Relaxed point defects in Al2Te2Se (Cc)

Each is one defect in a periodic cell, named by the atoms that it adds and removes. Nearby atoms may have rearranged, and its site needn't be the most stable one. Unless it was free, the lattice is the bulk crystal's, which may come from another functional.

One Se vacancy (Al20Se9Te20, charge +2), relaxed in r2SCAN+rVV10:
49
Lattice="-8.2739 0 -6.841 6.1911 -10.6304 0.0212 -10.2993 -3.5435 6.7774" pbc="T T T"
Se -6.196 -10.051 -4.321
Te -2.017 -9.884 -4.262
Te -8.189 -6.317 -4.25
Se -6.23 -2.955 -4.293
Te -4.003 -6.509 -4.195
Te -10.136 -2.966 -4.244
Al -4.266 -11.064 -3.496
Al -6.185 -7.87 -3.493
Al -4.302 -3.966 -3.469
Al -6.193 -0.786 -3.45
Se -8.343 -11.252 -0.918
Te -10.272 -7.831 -0.863
Te -6.073 -7.643 -0.851
Se -2.109 -7.642 -0.897
Se -2.084 -0.613 -0.945
Te -4.115 -11.371 -0.835
Te -12.305 -11.216 -0.77
Te 0.075 -11.189 -0.773
Te 2.072 -7.845 -0.785
Te -4.118 -4.29 -0.83
Te -12.262 -4.134 -0.808
Se -8.367 -4.071 -0.765
Te 0.085 -4.133 -0.798
Te -16.429 -4.366 -0.743
Al -6.387 -10.197 -0.235
Al -2.109 -9.817 -0.092
Al -12.533 -6.685 -0.104
Al -8.25 -6.303 -0.132
Al -6.354 -3.112 -0.104
Al -14.511 -9.844 -0.032
Al -0.174 -6.665 -0.04
Al -14.407 -2.761 -0.028
Al -2.086 -2.776 -0.048
Se -10.362 -10.074 2.442
Te -6.327 -9.896 2.44
Te -8.203 -6.697 2.516
Se -4.098 -6.472 2.511
Te -12.348 -6.336 2.533
Te -8.087 -13.618 2.634
Te -1.903 -10.047 2.59
Te -6.085 -2.781 2.581
Al -8.502 -11.113 3.377
Al -10.445 -7.95 3.377
Al -2.155 -7.449 3.354
Al -4.01 -4.306 3.375
Al -4.205 -10.631 3.575
Al -7.746 -4.456 3.566
Se -6.131 -7.741 5.813
Al -4.287 -13.814 6.728

One Se vacancy (Al20Se9Te20, charge -2), relaxed in r2SCAN+rVV10:
49
Lattice="-8.2739 0 -6.841 6.1911 -10.6304 0.0212 -10.2993 -3.5435 6.7774" pbc="T T T"
Se -6.171 -10.018 -4.319
Se -6.138 -2.938 -4.273
Te -1.986 -9.899 -4.196
Te -3.987 -6.52 -4.227
Te -8.198 -6.322 -4.242
Te -10.185 -2.944 -4.198
Al -6.182 -7.848 -3.471
Al -4.219 -3.974 -3.468
Al -4.264 -11.027 -3.423
Al -6.123 -0.753 -3.446
Se -8.253 -11.227 -0.892
Te -10.273 -7.837 -0.858
Se -14.445 -7.697 -0.865
Se -2.007 -0.584 -0.857
Te -4.12 -11.309 -0.779
Te 0.106 -11.222 -0.769
Te 2.089 -7.786 -0.83
Se -2.067 -7.675 -0.843
Te -6.106 -7.632 -0.833
Te -16.429 -4.292 -0.82
Te -4.075 -4.255 -0.819
Te -12.273 -4.105 -0.816
Se -8.292 -4.128 -0.789
Te 0.103 -4.11 -0.803
Al -12.44 -13.723 -0.079
Al -14.361 -9.918 -0.129
Al -12.505 -6.655 -0.108
Al -14.473 -2.767 -0.051
Al -6.397 -10.14 0.02
Al -2.04 -9.837 0.04
Al -0.139 -6.638 -0.042
Al -8.267 -6.324 0.027
Al -6.335 -3.122 0.019
Al -2.04 -2.747 -0.008
Se -4.066 -6.466 2.529
Te -12.267 -6.342 2.546
Te -8.041 -13.544 2.622
Se -10.41 -10.092 2.551
Te -1.988 -10.101 2.625
Te -6.219 -9.724 2.589
Te -8.083 -6.549 2.628
Te -6.206 -2.883 2.622
Al -4.302 -11.984 2.876
Al -8.886 -3.823 3.239
Al -8.375 -10.97 3.286
Al -10.232 -7.894 3.295
Al -2.166 -7.578 3.313
Al -4.134 -4.286 3.36
Te -4.075 -11.299 5.767

One Te vacancy (Al20Se10Te19, charge +2), relaxed in r2SCAN+rVV10:
49
Lattice="-8.2739 0 -6.841 6.1911 -10.6304 0.0212 -10.2993 -3.5435 6.7774" pbc="T T T"
Se -6.135 -9.893 -4.488
Se -6.081 -2.925 -4.259
Te -3.959 -6.616 -4.2
Te -8.23 -6.274 -4.24
Te -10.198 -2.909 -4.205
Al -4.191 -4.092 -3.467
Al -6.221 -7.794 -3.431
Al -4.958 -11.33 -3.189
Al -5.489 -0.998 -3.19
Se -8.201 -11.219 -1.014
Se -2.065 -7.642 -0.994
Te -10.299 -7.852 -0.86
Se -14.506 -7.693 -0.885
Te -12.269 -11.201 -0.803
Te 2.049 -7.803 -0.78
Te -6.119 -7.634 -0.8
Te -16.547 -4.323 -0.802
Te -4.099 -4.327 -0.81
Te -12.328 -4.153 -0.828
Se -8.373 -4.084 -0.785
Te 0.09 -4.075 -0.767
Se -2.292 -0.547 -0.803
Te -4.153 -11.359 -0.71
Te 0.102 -11.216 -0.699
Al -14.5 -2.755 -0.16
Al -14.473 -9.866 -0.057
Al -2.093 -9.771 -0.112
Al -12.553 -6.702 -0.097
Al -8.307 -6.3 -0.051
Al -6.354 -3.167 -0.076
Al -2.101 -2.749 -0.062
Al -6.402 -10.14 0.018
Al -0.191 -6.617 -0.039
Te -8.016 -13.456 2.515
Se -10.306 -10.025 2.467
Te -1.863 -10.041 2.537
Se -4.085 -6.522 2.461
Te -12.3 -6.366 2.544
Te -6.147 -9.81 2.629
Te -8.094 -6.569 2.588
Te -6.078 -2.829 2.571
Se -10.314 -2.974 2.891
Al -4.056 -11.217 3.398
Al -8.407 -10.972 3.393
Al -10.295 -7.871 3.357
Al -2.174 -7.502 3.353
Al -4.078 -4.39 3.372
Al -8.212 -4.084 3.394
Al -4.37 -13.743 5.396

One Te vacancy (Al20Se10Te19, charge -2), loosely relaxed in r2SCAN+rVV10:
49
Lattice="-8.2739 0 -6.841 6.1911 -10.6304 0.0212 -10.2993 -3.5435 6.7774" pbc="T T T"
Al -2.611 -10.374 -6.549
Se -5.494 -10.009 -4.375
Te -8.108 -6.479 -4.256
Te -10.095 -2.911 -4.319
Se -6.283 -2.858 -4.25
Te -3.973 -6.385 -4.214
Al -3.191 -10.855 -3.99
Al -5.999 -7.943 -3.481
Al -4.35 -3.852 -3.466
Al -6.863 -0.725 -3.29
Se -2.076 -0.766 -1.223
Te -4.016 -11.332 -0.992
Se -14.472 -7.662 -0.956
Se -8.261 -11.217 -0.87
Se -2.056 -7.777 -0.853
Se -8.288 -4.15 -0.857
Te -10.314 -7.794 -0.837
Te 2.107 -7.813 -0.845
Te -6.105 -7.728 -0.816
Te -4.159 -4.334 -0.848
Te -16.638 -4.225 -0.839
Te 0.041 -4.164 -0.808
Te -12.345 -4.05 -0.775
Te -12.386 -11.356 -0.734
Te 0.115 -11.217 -0.671
Al -6.234 -10.313 -0.121
Al -14.441 -9.831 -0.09
Al -0.148 -6.704 -0.063
Al -12.569 -6.612 -0.109
Al -2.15 -2.782 -0.084
Al -8.419 -13.396 -0.029
Al -8.243 -6.332 -0.045
Al -6.361 -3.114 -0.027
Al -2.101 -9.945 0.059
Se -10.237 -2.914 2.408
Se -10.357 -9.991 2.463
Te -6.159 -9.986 2.549
Se -4.017 -6.351 2.533
Te -12.358 -6.278 2.523
Te -8.611 -13.606 2.597
Te -8.132 -6.514 2.608
Te -6.136 -2.797 2.61
Te -1.989 -10.047 2.717
Al -8.461 -11.077 3.285
Al -10.351 -7.833 3.329
Al -2.157 -7.486 3.366
Al -4.013 -4.169 3.4
Al -8.404 -3.967 3.398
Al -4.155 -11.462 3.46

One Te vacancy (Al20Se10Te19, charge +1, atomic moments summing to 0.4 μB), loosely relaxed in r2SCAN+rVV10:
49
Lattice="-8.2739 0 -6.841 6.1911 -10.6304 0.0212 -10.2993 -3.5435 6.7774" pbc="T T T"
Se -6.066 -9.935 -4.447
Se -6.089 -2.915 -4.274
Te -3.988 -6.624 -4.192
Te -8.219 -6.226 -4.211
Te -10.252 -2.805 -4.219
Al -4.199 -4.091 -3.485
Al -6.264 -7.867 -3.445
Al -5.518 -0.981 -3.208
Al -5.905 -11.672 -2.855
Se -8.047 -11.174 -1.045
Se -2.041 -7.622 -0.961
Te -10.284 -7.834 -0.864
Se -14.505 -7.703 -0.871
Te -12.287 -4.163 -0.894
Te -12.247 -11.2 -0.803
Te 2.058 -7.811 -0.761
Te -6.093 -7.611 -0.809
Te -16.512 -4.288 -0.838
Te -4.084 -4.306 -0.832
Se -8.366 -4.083 -0.795
Te 0.088 -4.073 -0.782
Se -2.27 -0.554 -0.847
Te -4.096 -11.367 -0.735
Te 0.116 -11.194 -0.713
Al -14.43 -2.757 -0.213
Al -2.125 -9.771 -0.1
Al -12.548 -6.692 -0.112
Al -8.277 -6.299 -0.062
Al -6.343 -3.142 -0.129
Al -14.457 -9.876 -0.04
Al -0.176 -6.6 -0.003
Al -2.095 -2.737 -0.003
Al -6.222 -10.109 0.071
Te -8.026 -13.446 2.478
Se -10.276 -10.021 2.451
Se -4.1 -6.58 2.496
Te -12.304 -6.365 2.536
Te -6.052 -2.864 2.532
Te -1.804 -10.037 2.556
Te -8.099 -6.558 2.579
Te -6.14 -9.787 2.68
Se -10.304 -2.939 2.879
Al -2.143 -7.501 3.339
Al -3.966 -4.394 3.275
Al -4.017 -11.18 3.388
Al -8.395 -10.974 3.412
Al -10.299 -7.869 3.357
Al -8.212 -4.066 3.36
Al -4.362 -13.734 5.381

One Te vacancy (Al20Se10Te19, charge -1, atomic moments summing to 0.4 μB), loosely relaxed in r2SCAN+rVV10:
49
Lattice="-8.2739 0 -6.841 6.1911 -10.6304 0.0212 -10.2993 -3.5435 6.7774" pbc="T T T"
Al -2.466 -10.326 -6.582
Se -5.401 -9.952 -4.497
Te -8.11 -6.509 -4.269
Te -10.119 -2.983 -4.26
Se -6.314 -2.865 -4.301
Te -3.977 -6.338 -4.204
Al -3.365 -10.968 -3.68
Al -5.979 -7.925 -3.488
Al -4.363 -3.809 -3.467
Al -6.853 -0.71 -3.423
Te -4.005 -11.361 -0.961
Se -14.442 -7.67 -0.959
Se -2.068 -0.722 -1.048
Se -8.267 -11.229 -0.91
Te 2.116 -7.813 -0.86
Se -2.064 -7.749 -0.88
Se -8.284 -4.169 -0.876
Te 0.064 -11.21 -0.779
Te -10.311 -7.802 -0.832
Te -6.087 -7.738 -0.83
Te -16.604 -4.263 -0.848
Te -4.16 -4.289 -0.846
Te 0.063 -4.16 -0.793
Te -12.343 -4.061 -0.785
Te -12.345 -11.323 -0.706
Al -6.269 -10.302 -0.142
Al -14.446 -9.827 -0.072
Al -0.141 -6.707 -0.075
Al -12.557 -6.612 -0.083
Al -8.397 -13.402 -0.047
Al -2.084 -9.899 0.047
Al -8.241 -6.343 -0.047
Al -6.379 -3.099 -0.044
Al -2.115 -2.812 -0.035
Se -10.283 -2.935 2.446
Se -10.371 -9.977 2.468
Te -6.158 -10.002 2.525
Se -4.034 -6.39 2.513
Te -12.361 -6.246 2.548
Te -8.626 -13.592 2.583
Te -8.124 -6.524 2.608
Te -6.146 -2.78 2.593
Te -1.985 -10.059 2.7
Al -8.471 -11.053 3.282
Al -10.358 -7.819 3.34
Al -2.168 -7.498 3.371
Al -4.069 -4.22 3.395
Al -8.409 -3.974 3.368
Al -4.15 -11.468 3.465

One Al vacancy (Al19Se10Te20, charge -3), loosely relaxed in r2SCAN+rVV10:
49
Lattice="-8.2739 0 -6.841 6.1911 -10.6304 0.0212 -10.2993 -3.5435 6.7774" pbc="T T T"
Se -6.142 -10.052 -4.276
Te -1.965 -9.933 -4.297
Te -3.993 -6.516 -4.254
Te -8.181 -6.366 -4.261
Te -10.221 -2.986 -4.276
Se -6.166 -2.936 -4.233
Al -4.136 -11.035 -3.544
Al -6.143 -7.876 -3.479
Al -4.269 -4.001 -3.428
Al -6.238 -0.734 -3.419
Se -2.141 -0.657 -0.995
Te -4.079 -11.368 -0.869
Se -8.252 -11.262 -0.9
Se -8.259 -4.15 -0.909
Te -12.375 -11.229 -0.811
Te -10.296 -7.838 -0.849
Te 2.113 -7.812 -0.832
Te -6.139 -7.703 -0.814
Se -2.073 -7.708 -0.829
Se -14.58 -7.554 -0.834
Te -4.124 -4.413 -0.804
Te -16.709 -4.06 -0.832
Te -12.292 -4.125 -0.812
Te 0.04 -4.114 -0.769
Te 0.155 -11.238 -0.735
Al -14.388 -9.794 -0.183
Al -6.333 -10.256 -0.084
Al -12.563 -6.666 -0.086
Al -0.128 -6.657 -0.089
Al -6.316 -3.156 -0.061
Al -14.57 -2.849 -0.126
Al -2.19 -2.677 -0.114
Al -2.034 -9.908 -0.04
Al -8.291 -6.307 -0.029
Se -10.178 -2.848 2.349
Se -10.285 -10.012 2.48
Te -6.141 -9.913 2.549
Te -8.111 -13.623 2.568
Te -1.944 -10.067 2.62
Te -8.147 -6.468 2.614
Se -4.086 -6.503 2.555
Te -12.321 -6.35 2.562
Te -6.121 -2.861 2.579
Al -8.386 -11.098 3.302
Al -2.154 -7.542 3.341
Al -10.293 -7.859 3.378
Al -4.074 -4.318 3.388
Al -4.136 -11.418 3.474
Al -8.41 -3.915 3.462

One Al vacancy (Al19Se10Te20, charge -2, atomic moments summing to 0.6 μB), loosely relaxed in r2SCAN+rVV10:
49
Lattice="-8.2739 0 -6.841 6.1911 -10.6304 0.0212 -10.2993 -3.5435 6.7774" pbc="T T T"
Se -6.134 -10.064 -4.286
Te -1.954 -9.912 -4.265
Te -8.184 -6.369 -4.258
Te -10.239 -2.979 -4.251
Se -6.184 -2.938 -4.256
Te -3.987 -6.529 -4.238
Al -4.128 -11.023 -3.522
Al -6.15 -7.886 -3.48
Al -4.278 -4.001 -3.471
Al -6.257 -0.752 -3.408
Te -4.082 -11.375 -0.857
Se -8.299 -11.23 -0.893
Te -10.319 -7.804 -0.857
Se -8.25 -4.153 -0.922
Se -1.582 -0.632 -0.914
Te -12.321 -11.204 -0.835
Te 2.131 -7.843 -0.828
Te -6.131 -7.692 -0.818
Se -2.079 -7.699 -0.843
Se -14.576 -7.601 -0.837
Te -4.072 -4.27 -0.823
Te 0.112 -4.181 -0.777
Te -12.448 -4.102 -0.825
Te 0.154 -11.24 -0.731
Al -14.375 -9.834 -0.16
Al -8.515 -13.421 -0.069
Al -6.345 -10.252 -0.083
Al -12.585 -6.652 -0.098
Al -0.124 -6.71 -0.066
Al -2.025 -2.712 -0.08
Al -2.045 -9.887 -0.037
Al -8.291 -6.308 -0.04
Al -6.338 -3.141 -0.039
Se -10.229 -2.834 2.336
Se -10.297 -10.033 2.477
Te -6.157 -9.896 2.547
Se -4.1 -6.493 2.532
Te -12.323 -6.358 2.549
Te -8.142 -13.627 2.574
Te -1.947 -10.058 2.612
Te -8.153 -6.483 2.607
Te -6.177 -2.851 2.599
Al -8.392 -11.09 3.312
Al -2.172 -7.529 3.333
Al -10.3 -7.88 3.358
Al -4.125 -4.316 3.371
Al -8.482 -3.945 3.413
Al -4.143 -11.39 3.45
Te -8.564 -4.185 6.006

One interstitial Se atom (Al20Se11Te20, charge -2), relaxed in r2SCAN+rVV10:
51
Lattice="-8.2739 0 -6.841 6.1911 -10.6304 0.0212 -10.2993 -3.5435 6.7774" pbc="T T T"
Te -2.107 -10.083 -4.401
Se -6.249 -9.997 -4.285
Te -10.279 -2.994 -4.257
Se -6.283 -3.027 -4.294
Te -8.151 -6.302 -4.181
Te -3.942 -6.566 -4.108
Al -4.251 -3.969 -3.615
Al -4.358 -11.065 -3.469
Al -6.257 -0.865 -3.453
Al -6.192 -7.835 -3.386
Se -1.011 -8.021 -1.96
Se -8.208 -11.204 -0.954
Te -10.259 -7.847 -0.953
Te -12.219 -11.215 -0.855
Te -16.46 -4.268 -0.897
Te -4.178 -4.223 -0.927
Se -2.181 -0.584 -0.939
Te 0.002 -11.239 -0.797
Te -4.017 -11.12 -0.841
Se -8.379 -4.13 -0.828
Te -0.021 -4.142 -0.831
Se -14.642 -7.664 -0.651
Te -6.178 -7.65 -0.732
Al -12.546 -6.588 -0.717
Te -12.275 -3.907 -0.694
Te 2.143 -7.712 -0.611
Al -2.014 -9.447 -0.134
Al -6.416 -3.111 -0.111
Al -2.154 -2.755 -0.098
Al -8.331 -13.307 0.024
Al -14.35 -9.867 0.006
Al -0.364 -6.686 -0.031
Al -8.36 -6.321 -0.018
Al -6.355 -10.188 0.069
Se -2.68 -7.198 0.633
Se -10.023 -9.788 2.142
Te -12.371 -6.35 2.326
Te -6.156 -2.774 2.536
Te -1.884 -10.146 2.582
Te -8.163 -6.487 2.628
Se -10.348 -2.958 2.567
Te -8.256 -13.584 2.666
Te -6.292 -10.082 2.679
Al -2.206 -7.543 3.066
Al -4.122 -11.358 3.303
Al -10.421 -7.789 3.279
Al -8.388 -3.954 3.299
Se -4.403 -6.532 3.494
Al -4.176 -4.186 3.525
Al -9.053 -11.259 3.696
Al -4.309 -13.776 6.587

One interstitial Se atom (Al20Se11Te20, charge -1, atomic moments summing to 0.6 μB), loosely relaxed in r2SCAN+rVV10:
51
Lattice="-8.2739 0 -6.841 6.1911 -10.6304 0.0212 -10.2993 -3.5435 6.7774" pbc="T T T"
Te -2.122 -10.052 -4.376
Se -6.279 -9.991 -4.258
Te -10.267 -2.994 -4.25
Se -6.287 -3.021 -4.275
Te -3.954 -6.545 -4.082
Te -8.129 -6.285 -4.144
Al -4.26 -3.951 -3.567
Al -4.379 -11.068 -3.476
Al -6.265 -0.846 -3.468
Al -6.182 -7.836 -3.351
Se -0.927 -7.925 -2.058
Se -8.251 -11.203 -0.915
Te -10.243 -7.882 -0.92
Te -16.482 -4.278 -0.879
Te -4.204 -4.192 -0.877
Se -2.191 -0.572 -0.921
Te -12.241 -11.209 -0.842
Te 0.033 -11.19 -0.8
Te -4.048 -11.147 -0.844
Al -12.552 -6.619 -0.841
Se -8.397 -4.11 -0.823
Te 0.003 -4.088 -0.826
Se -14.647 -7.675 -0.704
Te -6.148 -7.644 -0.694
Te -12.283 -3.949 -0.725
Te 2.166 -7.744 -0.589
Al -2.02 -9.516 -0.188
Al -0.245 -6.627 -0.053
Al -6.452 -3.077 -0.079
Al -2.158 -2.74 -0.077
Al -8.333 -13.334 0.012
Al -14.354 -9.848 0.043
Al -8.348 -6.305 -0.023
Al -6.377 -10.189 0.058
Se -2.55 -7.25 0.542
Se -10.203 -9.847 2.239
Te -12.401 -6.35 2.319
Te -8.233 -13.618 2.648
Te -1.947 -10.188 2.568
Te -8.166 -6.504 2.623
Se -10.385 -2.976 2.573
Te -6.182 -2.786 2.564
Te -6.341 -10.061 2.687
Al -2.141 -7.589 3.023
Al -4.177 -11.389 3.339
Al -10.449 -7.733 3.294
Al -8.423 -3.967 3.322
Se -4.341 -6.559 3.401
Al -4.168 -4.192 3.494
Al -8.844 -11.233 3.642
Al -4.319 -13.771 6.612

One interstitial Se atom (Al20Se11Te20, charge -3, atomic moments summing to 0.4 μB), loosely relaxed in r2SCAN+rVV10:
51
Lattice="-8.2739 0 -6.841 6.1911 -10.6304 0.0212 -10.2993 -3.5435 6.7774" pbc="T T T"
Te -2.133 -10.095 -4.38
Se -6.231 -10.001 -4.285
Te -10.282 -3.042 -4.276
Se -6.277 -2.993 -4.325
Te -8.116 -6.303 -4.167
Te -3.928 -6.563 -4.104
Al -4.263 -3.96 -3.628
Al -4.377 -11.12 -3.442
Al -6.172 -7.843 -3.379
Al -6.261 -0.85 -3.42
Se -0.985 -7.985 -1.977
Te -10.26 -7.852 -0.971
Te -4.187 -4.253 -0.956
Se -8.25 -11.2 -0.935
Te -16.455 -4.268 -0.9
Se -2.178 -0.631 -0.947
Te -12.231 -11.256 -0.833
Te -0.002 -11.261 -0.794
Te -4.029 -11.166 -0.84
Al -12.561 -6.59 -0.756
Se -8.369 -4.155 -0.835
Te -0.002 -4.147 -0.848
Se -14.643 -7.706 -0.66
Te -6.155 -7.679 -0.719
Te -12.267 -3.897 -0.677
Te 2.146 -7.739 -0.617
Al -2.037 -9.375 -0.094
Al -6.411 -3.107 -0.129
Al -2.159 -2.806 -0.109
Al -8.328 -13.307 0.033
Al -6.347 -10.233 0.05
Al -14.354 -9.902 0.014
Al -0.339 -6.685 -0.025
Al -8.348 -6.348 -0.028
Se -2.662 -7.056 0.67
Se -9.999 -9.728 2.082
Te -12.384 -6.334 2.323
Te -6.158 -2.755 2.52
Te -1.888 -10.156 2.638
Te -8.165 -6.471 2.623
Se -10.351 -2.947 2.59
Te -8.28 -13.551 2.675
Te -6.282 -10.085 2.662
Al -2.205 -7.523 3.056
Al -4.108 -11.341 3.325
Al -10.429 -7.769 3.264
Al -8.38 -3.936 3.296
Se -4.416 -6.511 3.489
Al -4.19 -4.172 3.537
Al -9.077 -11.204 3.678
Al -4.324 -13.809 6.613

One interstitial Te atom (Al20Se10Te21, charge -2), loosely relaxed in r2SCAN+rVV10:
51
Lattice="-8.2739 0 -6.841 6.1911 -10.6304 0.0212 -10.2993 -3.5435 6.7774" pbc="T T T"
Al -2.293 -10.177 -6.725
Se -5.249 -9.35 -4.875
Se -5.965 -2.834 -4.355
Te -8.159 -6.538 -4.337
Te -9.377 -3.208 -4.153
Te -1.883 -9.842 -4.124
Te -3.906 -6.23 -4.105
Al -4.06 -11.227 -3.58
Al -6.002 -7.716 -3.473
Al -11.884 -4.025 -3.5
Al -6.087 -0.721 -3.417
Al -4.132 -3.755 -3.301
Se -14.485 -7.672 -0.965
Se -8.364 -4.322 -1.019
Te -4.067 -11.415 -0.879
Se -8.271 -11.241 -0.927
Te -10.353 -7.878 -0.902
Te 2.111 -7.78 -0.93
Te -16.61 -4.316 -0.853
Te -0.169 -4.181 -0.857
Se -2.013 -0.683 -0.855
Te -12.343 -11.2 -0.774
Te -6.107 -7.72 -0.815
Se -2.125 -7.742 -0.831
Te -12.268 -4.1 -0.834
Te 0.067 -11.284 -0.729
Te -4.158 -4.175 -0.683
Al -0.157 -6.669 -0.153
Al -14.499 -2.828 -0.19
Al -6.305 -10.273 -0.12
Al -12.567 -6.631 -0.141
Al -2.082 -9.913 -0.014
Al -14.487 -9.799 0.009
Al -8.328 -6.424 -0.025
Al -6.557 -3.221 -0.028
Al -2.553 -2.437 0.625
Se -10.357 -10.183 2.367
Te -8.084 -13.563 2.512
Te -6.115 -9.817 2.506
Te -12.222 -6.315 2.49
Se -3.993 -6.248 2.54
Te -6.705 -3.399 2.534
Te -1.956 -10.12 2.643
Te -8.301 -6.709 2.625
Se -10.698 -2.923 2.601
Te -4.279 -1.557 2.585
Al -8.37 -11.021 3.221
Al -2.199 -7.522 3.297
Al -4.174 -11.399 3.414
Al -10.426 -8.076 3.352
Al -8.921 -4.213 3.363

One interstitial Te atom (Al20Se10Te21, charge -1, atomic moments summing to 0.6 μB), loosely relaxed in r2SCAN+rVV10:
51
Lattice="-8.2739 0 -6.841 6.1911 -10.6304 0.0212 -10.2993 -3.5435 6.7774" pbc="T T T"
Al -2.292 -10.191 -6.751
Se -5.565 -9.507 -4.642
Se -6.039 -2.849 -4.352
Te -8.116 -6.394 -4.3
Te -1.953 -9.838 -4.15
Te -9.516 -3.045 -4.223
Te -3.88 -6.295 -4.149
Al -4.196 -11.175 -3.501
Al -11.871 -4.113 -3.474
Al -6.115 -0.698 -3.472
Al -6.022 -7.637 -3.368
Al -4.128 -3.773 -3.439
Se -8.474 -4.313 -1.097
Se -8.272 -11.192 -0.875
Te -10.296 -7.916 -0.855
Te 2.117 -7.803 -0.856
Se -14.47 -7.653 -0.947
Te -16.539 -4.262 -0.852
Te -4.115 -11.383 -0.834
Te 0.043 -11.272 -0.78
Te -12.321 -11.201 -0.78
Se -2.087 -7.721 -0.839
Te -4.114 -4.181 -0.823
Te -0.157 -4.16 -0.841
Te -12.266 -4.11 -0.834
Se -2.085 -0.619 -0.839
Te -6.073 -7.635 -0.724
Al -6.546 -3.239 -0.351
Al -6.324 -10.197 -0.055
Al -12.519 -6.655 -0.148
Al -0.136 -6.634 -0.121
Al -14.448 -2.771 -0.125
Al -2.092 -9.882 -0.015
Al -14.47 -9.796 -0.031
Al -8.325 -6.369 0.014
Al -2.807 -2.324 0.616
Te -6.45 -4.003 2.146
Se -10.321 -10.195 2.414
Te -12.211 -6.293 2.479
Se -10.47 -2.885 2.514
Te -8.041 -13.576 2.557
Te -1.888 -10.128 2.631
Te -6.101 -9.809 2.573
Se -3.858 -6.334 2.56
Te -4.607 -1.718 2.637
Te -8.359 -6.689 2.662
Al -8.344 -11.037 3.296
Al -4.124 -11.368 3.417
Al -10.475 -8.089 3.398
Al -2.052 -7.551 3.359
Al -8.712 -4.115 3.384

One interstitial Al atom (Al21Se10Te20, charge +3), loosely relaxed in r2SCAN+rVV10:
51
Lattice="-8.2739 0 -6.841 6.1911 -10.6304 0.0212 -10.2993 -3.5435 6.7774" pbc="T T T"
Se -6.168 -2.93 -4.392
Te -3.94 -6.475 -4.299
Te -8.234 -6.336 -4.276
Te -10.166 -3.086 -4.276
Te -1.991 -9.861 -4.248
Se -6.201 -10.094 -3.936
Al -4.085 -11.192 -3.461
Al -6.12 -7.712 -3.495
Al -4.283 -3.944 -3.495
Al -6.163 -0.77 -3.493
Al -6.426 -10.241 -1.435
Te -6.028 -7.668 -0.853
Se -14.473 -7.619 -0.889
Se -2.18 -7.631 -0.855
Te -16.493 -4.29 -0.866
Te -4.128 -4.273 -0.866
Te -12.281 -4.056 -0.854
Se -8.345 -4.124 -0.879
Te -4.134 -11.437 -0.833
Te -12.264 -11.203 -0.828
Se -8.47 -11.177 -0.843
Te 0.054 -11.181 -0.824
Te -10.276 -7.875 -0.827
Te 2.026 -7.839 -0.817
Te 0.079 -4.102 -0.797
Se -2.182 -0.533 -0.793
Al -14.477 -9.959 -0.154
Al -8.199 -6.33 -0.204
Al -8.292 -13.365 -0.064
Al -2.133 -9.835 -0.095
Al -12.418 -6.56 -0.077
Al -0.219 -6.645 -0.084
Al -6.379 -3.095 -0.147
Al -2.113 -2.744 -0.071
Se -10.304 -10.059 2.432
Te -6.126 -10.031 2.41
Te -8.192 -6.474 2.546
Se -4.096 -6.525 2.52
Se -10.302 -2.959 2.485
Te -6.131 -2.783 2.512
Te -8.074 -13.603 2.573
Te -1.906 -10.118 2.56
Te -12.3 -6.316 2.553
Al -8.414 -11.085 3.319
Al -4.077 -11.431 3.393
Al -10.384 -7.955 3.379
Al -2.091 -7.648 3.376
Al -4.139 -4.229 3.368
Al -8.364 -3.861 3.385
Al -5.976 -7.68 3.535
Al -4.294 -13.76 6.742

One interstitial Al atom (Al21Se10Te20, charge +2, atomic moments summing to 0.4 μB), relaxed in r2SCAN+rVV10:
51
Lattice="-8.2739 0 -6.841 6.1911 -10.6304 0.0212 -10.2993 -3.5435 6.7774" pbc="T T T"
Se -6.195 -2.942 -4.381
Te -3.931 -6.455 -4.304
Te -8.226 -6.347 -4.271
Te -10.132 -3.056 -4.273
Te -1.958 -9.814 -4.247
Se -6.2 -10.139 -3.931
Al -4.053 -11.173 -3.459
Al -6.104 -7.74 -3.533
Al -4.278 -3.931 -3.516
Al -6.172 -0.778 -3.496
Al -6.432 -10.268 -1.449
Te -6.023 -7.686 -0.877
Se -14.5 -7.643 -0.879
Se -2.179 -7.625 -0.868
Te -16.484 -4.293 -0.874
Te -4.123 -4.267 -0.876
Se -8.334 -4.133 -0.87
Te -12.253 -3.988 -0.864
Te -4.125 -11.426 -0.826
Te -12.263 -11.195 -0.829
Se -8.484 -11.162 -0.815
Te 0.043 -11.188 -0.825
Te -10.278 -7.86 -0.834
Te 2.005 -7.884 -0.78
Te 0.073 -4.11 -0.811
Se -2.16 -0.527 -0.78
Al -14.493 -9.966 -0.16
Al -8.195 -6.351 -0.217
Al -8.283 -13.362 -0.073
Al -2.136 -9.819 -0.083
Al -0.223 -6.649 -0.071
Al -12.437 -6.524 -0.116
Al -6.374 -3.098 -0.138
Al -2.106 -2.743 -0.064
Te -6.165 -10.066 2.419
Se -10.308 -10.085 2.466
Te -8.236 -6.492 2.519
Te -12.295 -6.306 2.535
Se -10.292 -2.956 2.495
Te -6.13 -2.775 2.515
Te -8.08 -13.635 2.571
Te -1.915 -10.095 2.572
Se -4.105 -6.505 2.564
Al -4.085 -11.42 3.389
Al -8.423 -11.124 3.355
Al -10.398 -7.956 3.361
Al -2.095 -7.611 3.38
Al -4.101 -4.201 3.362
Al -8.354 -3.89 3.367
Al -6.002 -7.694 3.533
Al -4.27 -13.747 6.75
